Relaxed structures from a DFT study of these cases:
- dichlorobis(cyclopentadienyl)hafnium adsorbed on a full inhibitor layer of bis(dimethylamino)dimethylsilane (bound by SiMe2(NMe2)2 + H* → SiC4H12N* + C2H7N; 2.1 per nm²) on amorphous SiO2 with 4.1 OH per nm²
- the reaction O-H* + HfCp2Cl2 → O-Hf(C5H5)2Cl* + HCl (HfCp2Cl2 = dichlorobis(cyclopentadienyl)hafnium) at a full inhibitor layer of bis(dimethylamino)dimethylsilane (bound by SiMe2(NMe2)2 + H* → SiC4H12N* + C2H7N; 2.1 per nm²) on amorphous SiO2 with 4.1 OH per nm²
- the reaction O-H* + HfCp2Cl2 → O-Hf(C5H5)Cl2* + CpH (HfCp2Cl2 = dichlorobis(cyclopentadienyl)hafnium) at a full inhibitor layer of bis(dimethylamino)dimethylsilane (bound by SiMe2(NMe2)2 + H* → SiC4H12N* + C2H7N; 2.1 per nm²) on amorphous SiO2 with 4.1 OH per nm²
- the reaction O-[C4H12NSi]* + HfCp2Cl2 → O-Hf(C5H5)2Cl* + [C4H12NSi]Cl (HfCp2Cl2 = dichlorobis(cyclopentadienyl)hafnium) at a full inhibitor layer of bis(dimethylamino)dimethylsilane (bound by SiMe2(NMe2)2 + H* → SiC4H12N* + C2H7N; 2.1 per nm²) on amorphous SiO2 with 4.1 OH per nm²
- dichlorobis(cyclopentadienyl)hafnium adsorbed on a full inhibitor layer of bis(dimethylamino)dimethylsilane (bound by SiMe2(NMe2)2 + H* → SiC4H12N* + C2H7N; 2.1 per nm²), less one molecule per cell, on amorphous SiO2 with 4.1 OH per nm²
- the reaction O-H* + HfCp2Cl2 → O-Hf(C5H5)2Cl* + HCl (HfCp2Cl2 = dichlorobis(cyclopentadienyl)hafnium) at a full inhibitor layer of bis(dimethylamino)dimethylsilane (bound by SiMe2(NMe2)2 + H* → SiC4H12N* + C2H7N; 2.1 per nm²), less one molecule per cell, on amorphous SiO2 with 4.1 OH per nm²
- the reaction O-H* + HfCp2Cl2 → O-Hf(C5H5)Cl2* + CpH (HfCp2Cl2 = dichlorobis(cyclopentadienyl)hafnium) at a full inhibitor layer of bis(dimethylamino)dimethylsilane (bound by SiMe2(NMe2)2 + H* → SiC4H12N* + C2H7N; 2.1 per nm²), less one molecule per cell, on amorphous SiO2 with 4.1 OH per nm²
- the reaction O-[C4H12NSi]* + HfCp2Cl2 → O-Hf(C5H5)2Cl* + [C4H12NSi]Cl (HfCp2Cl2 = dichlorobis(cyclopentadienyl)hafnium) at a full inhibitor layer of bis(dimethylamino)dimethylsilane (bound by SiMe2(NMe2)2 + H* → SiC4H12N* + C2H7N; 2.1 per nm²), less one molecule per cell, on amorphous SiO2 with 4.1 OH per nm²

They can include metastable forms and reference structures, such as a clean host or a free molecule. Learned potentials proposed many of the starting structures, and made any amorphous part.

A slab (C13Cl2H38HfN2O60Si31), relaxed in r2SCAN+rVV10 with the first 34 atoms held:
147
Lattice="12.0481 0 0 -0.1842 12.0409 0 0 0 30" pbc="T T F"
H 6.495 8.504 6
H 1.397 2.37 6.221
H 5.891 4.253 6.189
H 11.44 11.547 6.235
O 0.269 11.591 6.618
O 0.771 2.226 6.933
O 8.161 3.645 7.092
H 10.633 4.226 7.212
Si 6.606 3.958 7.436
Si 6.571 8.685 7.449
Si 0.771 0.764 7.654
O 7.192 10.182 7.744
H 2.94 4.14 7.884
Si 9.444 3.98 8.027
O 5.941 2.668 8.148
O 7.549 7.546 8.092
O 5.076 8.57 8.086
O 2.237 0.405 8.21
O 6.488 5.182 8.481
O 9.145 0.083 8.704
O 11.695 0.874 8.784
O 9.067 5.368 8.81
O 3.884 10.753 8.875
O 9.703 2.679 8.951
Si 7.654 6.183 8.968
Si 7.948 10.878 9.001
Si 3.326 0.06 9.346
Si 10.2 1.178 9.301
Si 4.285 9.267 9.312
O 8.806 9.659 9.647
O 2.968 8.441 9.835
O 6.863 11.426 10.101
O 5.329 9.28 10.562
O 2.308 11.819 10.685
Si 3.012 4.297 9.333
O 3.036 5.894 9.461
O 4.475 1.16 9.659
Si 5.365 2.513 9.666
O 4.376 3.737 9.992
O 1.795 3.624 10.169
O 7.306 6.466 10.516
Si 2.863 7.022 10.57
O 6.536 2.627 10.794
O 10.343 1.083 10.904
Si 9.177 9.471 11.218
O 1.417 6.8 11.266
O 10.663 10.008 11.456
O 11.725 3.247 11.573
O 4.136 7.038 11.588
Si 1.289 3.319 11.682
Si 7.086 11.502 11.704
O 9.051 3.153 11.78
O 8.998 7.965 11.758
Si 10.454 2.328 11.948
Si 4.975 8.404 11.923
O 7.957 0.863 12.038
Si 7.607 2.437 12
Si 7.665 7.059 11.967
Si 2 0.302 12.129
O 8.14 10.347 12.109
O 1.98 1.937 12.219
O 0.299 11.856 12.306
O 6.408 7.948 12.526
O 1.641 4.591 12.662
Si 1.127 6.141 12.72
Si 11.434 10.613 12.736
O 5.829 11.366 12.713
O 4 9.263 12.878
O 7.963 5.891 13.021
O 11.632 6.246 13.227
O 0.323 9.392 13.228
O 2.713 11.608 13.262
O 10.757 1.771 13.433
O 7.081 2.784 13.493
H 4.941 5.528 13.617
O 1.893 7.16 13.747
O 10.362 11.189 13.825
Si 3.358 10.288 13.964
H 7.807 10.191 14.161
Si 1.133 8.503 14.311
Si 5.922 11.346 14.371
Si 10.264 0.637 14.477
H 4.921 3.98 14.451
O 9.345 4.18 14.507
Si 8.554 5.603 14.503
C 4.719 5.045 14.572
O 8.712 0.956 14.755
Si 7.384 1.893 14.848
H 3.649 5.171 14.753
Si 11.238 6.573 14.795
O 7.141 10.386 14.831
O 9.637 6.775 14.884
O 2.281 9.477 14.877
O 4.535 10.76 14.942
O 6.193 0.8 14.954
H 10.203 4.159 14.954
H 5.876 8.128 15.112
O -0.027 7.924 15.301
O 7.362 5.54 15.574
O 11.719 5.312 15.669
O 11.055 0.676 15.881
Si 5.733 5.808 15.924
H 9.847 9.59 15.879
H 1.844 3.331 15.971
C 5.538 7.645 16.031
H 7.479 3.727 16.129
O 7.351 2.769 16.189
H 4.492 7.919 16.192
H 0.317 2.634 16.493
H 2.478 6.254 16.456
H 4.211 3.49 16.659
C 1.125 3.302 16.797
H 6.123 8.084 16.842
C 9.84 9.877 16.92
H 8.132 11.297 17.029
Si 0.475 5.008 17.111
H 9.959 3.966 17.338
N 5.397 5.051 17.416
C 1.861 6.222 17.359
C 8.934 10.779 17.533
Cl 1.392 11.286 17.528
C 4.687 3.8 17.588
H 1.515 7.238 17.559
Hf 11.168 11.858 17.603
H 1.619 2.865 17.666
H 11.565 8.744 17.745
H 5.359 2.993 17.902
C 10.744 9.424 17.91
H 9.272 5.445 18.035
C 10.015 4.649 18.189
H 2.523 5.921 18.174
H 3.902 3.904 18.349
N 11.352 5.192 18.339
H 6.594 6.419 18.475
C 6.052 5.485 18.634
C 9.279 10.879 18.9
H 6.771 4.735 18.993
H 9.721 4.074 19.074
C 10.401 10.048 19.133
Cl 11.248 1.539 19.2
H 5.321 5.653 19.437
C 11.531 5.923 19.574
H 0.485 6.348 19.633
H 8.794 11.507 19.631
H 10.808 6.746 19.657
H 10.923 9.934 20.072
H 11.39 5.27 20.446

A slab (C8H34N2O60Si31), relaxed in r2SCAN+rVV10 with the first 34 atoms held:
135
Lattice="12.0481 0 0 -0.1842 12.0409 0 0 0 27.5" pbc="T T F"
H 6.495 8.504 6
H 1.397 2.37 6.221
H 5.891 4.253 6.189
H 11.44 11.547 6.235
O 0.269 11.591 6.618
O 0.771 2.226 6.933
O 8.161 3.645 7.092
H 10.633 4.226 7.212
Si 6.606 3.958 7.436
Si 6.571 8.685 7.449
Si 0.771 0.764 7.654
O 7.192 10.182 7.743
H 2.94 4.14 7.884
Si 9.444 3.98 8.027
O 5.941 2.668 8.148
O 7.549 7.546 8.092
O 5.076 8.57 8.086
O 2.237 0.405 8.21
O 6.488 5.182 8.481
O 9.145 0.083 8.704
O 11.695 0.874 8.784
O 9.067 5.368 8.81
O 3.884 10.753 8.875
O 9.703 2.679 8.951
Si 7.654 6.183 8.968
Si 7.948 10.878 9
Si 3.326 0.06 9.347
Si 10.2 1.178 9.301
Si 4.285 9.267 9.312
O 8.806 9.659 9.647
O 2.968 8.441 9.835
O 6.863 11.426 10.101
O 5.329 9.28 10.562
O 2.308 11.819 10.685
Si 3.018 4.295 9.33
O 3.01 5.89 9.471
O 4.473 1.164 9.662
Si 5.365 2.515 9.663
O 4.388 3.748 9.991
O 1.811 3.582 10.144
O 7.318 6.454 10.525
Si 2.847 7.024 10.578
O 6.557 2.634 10.773
O 10.342 1.075 10.899
Si 9.186 9.486 11.224
O 1.401 6.801 11.281
O 11.742 3.253 11.539
O 10.658 10.033 11.521
O 4.13 7.036 11.585
Si 1.312 3.306 11.663
O 9.008 7.972 11.736
Si 7.086 11.492 11.707
O 9.068 3.159 11.838
Si 10.488 2.317 11.923
Si 4.967 8.404 11.92
O 7.964 0.86 12.021
Si 7.601 2.423 11.992
Si 7.667 7.09 11.965
Si 2.004 0.281 12.14
O 8.143 10.351 12.109
O 1.97 1.918 12.216
O 0.315 11.815 12.355
O 6.403 7.964 12.517
O 1.7 4.58 12.623
Si 1.162 6.122 12.741
O 5.839 11.365 12.726
Si 11.413 10.611 12.83
O 3.992 9.257 12.877
O 7.968 5.972 13.07
O 11.7 6.122 13.342
O 0.242 9.354 13.349
O 2.737 11.603 13.268
O 10.769 1.802 13.409
O 7.065 2.785 13.473
H 9.305 3.863 13.571
H 5.052 5.605 13.738
O 1.932 7.171 13.733
O 10.371 11.246 13.916
Si 3.364 10.276 13.973
Si 1.136 8.466 14.37
H 7.983 10.42 14.43
Si 5.936 11.343 14.387
Si 10.299 0.718 14.527
O 9.31 4.215 14.472
Si 8.571 5.661 14.543
H 4.835 4.096 14.618
C 4.756 5.181 14.701
O 8.726 1.022 14.757
Si 7.366 1.908 14.846
O 6.185 0.809 14.94
H 0.984 2.636 14.879
H 3.708 5.448 14.854
Si 11.307 6.449 14.917
O 2.282 9.478 14.893
O 7.136 10.388 14.885
O 4.551 10.738 14.947
O 9.716 6.741 14.969
H 2.366 3.701 15.148
H 5.983 8.209 15.252
O 0.081 7.787 15.4
C 1.598 3.111 15.647
O 7.427 5.601 15.665
O 11.716 5.221 15.85
O 11.157 0.857 15.864
Si 5.811 5.891 16.05
H 7.49 3.754 16.102
H 2.098 2.314 16.201
O 7.272 2.813 16.163
C 5.631 7.726 16.165
H 4.583 8 16.31
H 11.17 1.732 16.354
Si 0.521 4.146 16.742
H 4.206 3.625 16.844
H 6.205 8.162 16.985
H 9.711 4.267 17.099
N 11.392 3.061 17.466
N 5.498 5.125 17.544
H 2.267 5.686 17.581
C 4.797 3.869 17.726
H 5.489 3.038 17.906
C 10.098 3.61 17.875
H 9.379 2.799 18.018
C 1.449 5.115 18.027
H 0.86 1.793 18.213
C 11.941 2.196 18.517
H 0.779 5.824 18.521
H 6.811 6.428 18.547
H 4.116 3.94 18.582
H 11.271 1.35 18.686
C 6.278 5.49 18.711
H 10.17 4.176 18.814
H 1.882 4.47 18.794
H 7.023 4.719 18.955
H 0.018 2.732 19.467
H 5.633 5.619 19.589

A slab (C18Cl2H44HfN2O60Si31), relaxed in r2SCAN+rVV10 with the first 34 atoms held:
158
Lattice="12.0481 0 0 -0.1842 12.0409 0 0 0 30" pbc="T T F"
H 6.495 8.504 6
H 1.397 2.37 6.221
H 5.891 4.253 6.189
H 11.44 11.547 6.235
O 0.269 11.591 6.618
O 0.771 2.226 6.933
O 8.161 3.645 7.092
H 10.633 4.226 7.212
Si 6.606 3.958 7.436
Si 6.571 8.685 7.449
Si 0.771 0.764 7.654
O 7.192 10.182 7.744
H 2.94 4.14 7.884
Si 9.444 3.98 8.027
O 5.941 2.668 8.148
O 7.549 7.546 8.092
O 5.076 8.57 8.086
O 2.237 0.405 8.21
O 6.488 5.182 8.481
O 9.145 0.083 8.704
O 11.695 0.874 8.784
O 9.067 5.368 8.81
O 3.884 10.753 8.875
O 9.703 2.679 8.951
Si 7.654 6.183 8.968
Si 7.948 10.878 9.001
Si 3.326 0.06 9.346
Si 10.2 1.178 9.301
Si 4.285 9.267 9.312
O 8.806 9.659 9.647
O 2.968 8.441 9.835
O 6.863 11.426 10.101
O 5.329 9.28 10.562
O 2.308 11.819 10.685
Si 3.019 4.313 9.342
O 2.985 5.905 9.522
O 4.474 1.169 9.666
Si 5.375 2.518 9.673
O 4.395 3.756 9.987
O 1.812 3.619 10.175
O 7.31 6.469 10.517
Si 2.82 7.043 10.629
O 6.565 2.635 10.799
O 10.367 1.08 10.897
Si 9.207 9.471 11.205
O 1.4 6.798 11.396
O 10.705 10.002 11.375
O 11.772 3.26 11.6
O 4.112 7.068 11.627
Si 1.341 3.342 11.702
O 9.017 7.965 11.742
Si 7.12 11.499 11.703
O 9.112 3.162 11.835
Si 10.519 2.305 11.943
Si 4.973 8.426 11.931
O 8.008 0.862 12.01
Si 7.647 2.43 11.999
Si 7.665 7.087 11.961
Si 2.028 0.335 12.125
O 8.176 10.348 12.097
O 2.036 1.964 12.224
O 0.314 11.92 12.281
O 6.414 7.98 12.517
Si 11.481 10.628 12.645
O 1.736 4.587 12.696
O 5.885 11.383 12.737
Si 1.198 6.121 12.883
O 4.02 9.315 12.882
O 7.937 5.932 13.039
O 0.476 9.447 13.033
O 2.769 11.683 13.256
O 10.784 1.763 13.428
O 7.166 2.762 13.507
O 11.801 6.039 13.637
H 9.564 3.953 13.718
O 10.359 11.155 13.701
H 4.987 5.433 13.844
O 1.965 7.237 13.811
Si 3.403 10.362 13.958
Si 1.174 8.617 14.233
H 7.914 10.22 14.243
Si 5.994 11.348 14.396
Si 10.356 0.571 14.459
Si 8.572 5.741 14.523
O 9.398 4.338 14.585
O 8.826 0.964 14.819
H 5.009 3.965 14.812
C 4.8 5.035 14.846
O 9.637 6.945 14.792
Si 7.479 1.881 14.873
O 2.284 9.603 14.863
O 7.188 10.367 14.859
O 4.582 10.801 14.95
O 6.284 0.799 14.982
Si 11.232 6.731 15.042
H 5.695 8.116 15.008
H 3.736 5.166 15.058
O -0.059 8.191 15.175
H 1.097 2.715 15.585
O 11.332 0.424 15.703
O 7.451 5.673 15.667
C 5.596 7.769 16.039
H 7.68 3.728 16.113
Si 5.838 5.937 16.097
O 7.394 2.808 16.178
H 2.264 6.732 16.336
H 2.496 3.363 16.45
H 4.607 8.059 16.402
H 9.893 8.787 16.358
C 1.426 3.157 16.531
O 11.515 6.045 16.46
H 11.328 0.879 16.605
H 6.344 8.32 16.613
H 0.896 4.101 16.667
H 1.415 11.892 16.691
H 10.779 3.31 16.914
H 4.897 3.43 17.091
H 1.761 9.221 17.224
H 9.551 2.09 17.286
H 3.063 0.511 17.441
C 2.111 7.023 17.364
C 10.009 8.601 17.411
C 1.995 0.33 17.59
C 10.423 2.62 17.679
N 5.539 5.349 17.669
H 8.636 6.886 17.772
C 1.82 8.329 17.827
Si 1.122 1.942 17.894
N 11.461 1.64 18.028
C 5.161 3.985 17.99
H 11.512 10.123 17.987
Hf 11.797 6.996 18.242
C 9.326 7.618 18.165
C 10.863 9.311 18.278
H 1.718 11.681 18.431
H 10.11 3.2 18.548
H 5.978 3.439 18.479
H 2.262 5.086 18.452
C 2.114 6.153 18.471
H 6.095 7.149 18.607
H 4.301 3.979 18.67
H 10.121 0.215 18.813
C 5.853 6.117 18.858
C 11.012 0.772 19.117
C 1.688 8.264 19.239
H 11.789 0.053 19.382
H 6.706 5.689 19.405
H 4.994 6.13 19.541
C 9.729 7.752 19.512
C 1.859 6.925 19.633
C 10.687 8.785 19.587
Cl 1.889 2.634 19.706
Cl 11.326 5.144 19.696
H 1.486 9.099 19.891
H 10.772 1.358 20.012
H 9.404 7.136 20.333
H 11.183 9.12 20.485
H 1.776 6.538 20.636

A slab (C14ClH32HfNO60Si30), relaxed in r2SCAN+rVV10 with the first 34 atoms held:
139
Lattice="12.0481 0 0 -0.1842 12.0409 0 0 0 30" pbc="T T F"
H 6.495 8.504 6
H 1.397 2.37 6.221
H 5.891 4.253 6.189
H 11.44 11.547 6.235
O 0.269 11.591 6.618
O 0.771 2.226 6.933
O 8.161 3.645 7.092
H 10.633 4.226 7.212
Si 6.606 3.958 7.436
Si 6.571 8.685 7.449
Si 0.771 0.764 7.654
O 7.192 10.182 7.744
H 2.94 4.14 7.884
Si 9.444 3.98 8.027
O 5.941 2.668 8.148
O 7.549 7.546 8.092
O 5.076 8.57 8.086
O 2.237 0.405 8.21
O 6.488 5.182 8.481
O 9.145 0.083 8.704
O 11.695 0.874 8.784
O 9.067 5.368 8.81
O 3.884 10.753 8.875
O 9.703 2.679 8.951
Si 7.654 6.183 8.968
Si 7.948 10.878 9.001
Si 3.326 0.06 9.346
Si 10.2 1.178 9.301
Si 4.285 9.267 9.312
O 8.806 9.659 9.647
O 2.968 8.441 9.835
O 6.863 11.426 10.101
O 5.329 9.28 10.562
O 2.308 11.819 10.685
Si 3.023 4.302 9.335
O 3.015 5.896 9.484
O 4.474 1.165 9.663
Si 5.371 2.514 9.668
O 4.393 3.748 9.991
O 1.815 3.604 10.163
O 7.304 6.463 10.518
Si 2.846 7.029 10.593
O 6.559 2.628 10.786
O 10.347 1.081 10.898
Si 9.186 9.472 11.218
O 1.412 6.794 11.318
O 10.668 10.011 11.473
O 11.747 3.258 11.552
O 4.127 7.048 11.602
Si 1.316 3.318 11.68
O 9 7.962 11.739
Si 7.097 11.492 11.707
O 9.078 3.163 11.847
Si 10.494 2.32 11.928
Si 4.965 8.416 11.926
O 7.985 0.855 12.016
Si 7.617 2.419 11.999
Si 7.651 7.085 11.963
Si 2.004 0.298 12.132
O 8.153 10.346 12.11
O 1.984 1.931 12.221
O 0.306 11.844 12.307
O 6.403 7.981 12.52
O 1.697 4.574 12.665
O 5.854 11.369 12.732
Si 1.166 6.118 12.782
Si 11.446 10.602 12.758
O 3.991 9.28 12.877
O 7.921 5.943 13.051
O 0.336 9.372 13.226
O 2.724 11.622 13.268
O 10.778 1.788 13.41
O 11.7 6.121 13.376
O 7.102 2.754 13.492
H 9.327 3.914 13.7
H 5.098 5.193 13.831
O 1.932 7.169 13.777
O 10.4 11.203 13.858
Si 3.361 10.301 13.972
Si 1.143 8.503 14.331
H 7.91 10.267 14.34
Si 5.941 11.338 14.392
Si 10.33 0.66 14.49
O 9.251 4.295 14.584
Si 8.503 5.744 14.557
O 8.775 0.99 14.779
C 4.798 4.897 14.84
Si 7.413 1.877 14.86
H 4.939 3.819 14.919
H 3.73 5.11 14.934
Si 11.237 6.555 14.905
O 9.649 6.873 14.856
O 2.276 9.507 14.893
O 7.124 10.362 14.887
O 4.541 10.77 14.948
O 6.216 0.8 14.958
H 5.438 8.02 14.986
O 0.008 7.924 15.331
O 7.382 5.825 15.685
O 11.234 0.727 15.817
H 1.805 3.659 15.907
O 11.605 5.441 15.986
C 5.309 7.672 16.013
Si 5.759 5.874 16.093
O 7.332 2.788 16.177
H 4.271 7.856 16.3
H 8.106 3.329 16.369
H 11.007 1.425 16.455
H 5.95 8.31 16.624
C 1.785 3.891 16.961
H 2.464 6.016 17.018
H 4.931 3.328 17.15
H 10.479 7.811 17.318
C 2.111 5.141 17.544
N 5.499 5.284 17.679
Cl 10.229 2.962 17.776
H 1.016 2.014 17.856
Hf 11.705 4.91 17.874
H 8.683 5.908 17.888
C 1.355 3.03 17.986
C 5.205 3.906 18.029
C 10.52 7.129 18.152
H 6.067 3.411 18.492
C 9.571 6.135 18.461
H 6.007 7.116 18.582
H 4.368 3.871 18.738
C 1.903 5.036 18.938
C 5.773 6.087 18.852
C 11.562 7.059 19.104
H 0.386 7.694 19.134
C 1.41 3.738 19.214
H 6.62 5.689 19.431
H 4.902 6.101 19.524
C 10 5.477 19.643
H 2.079 5.815 19.663
C 11.222 6.046 20.045
H 9.494 4.655 20.125
H 1.142 3.347 20.184
H 11.805 5.756 20.905
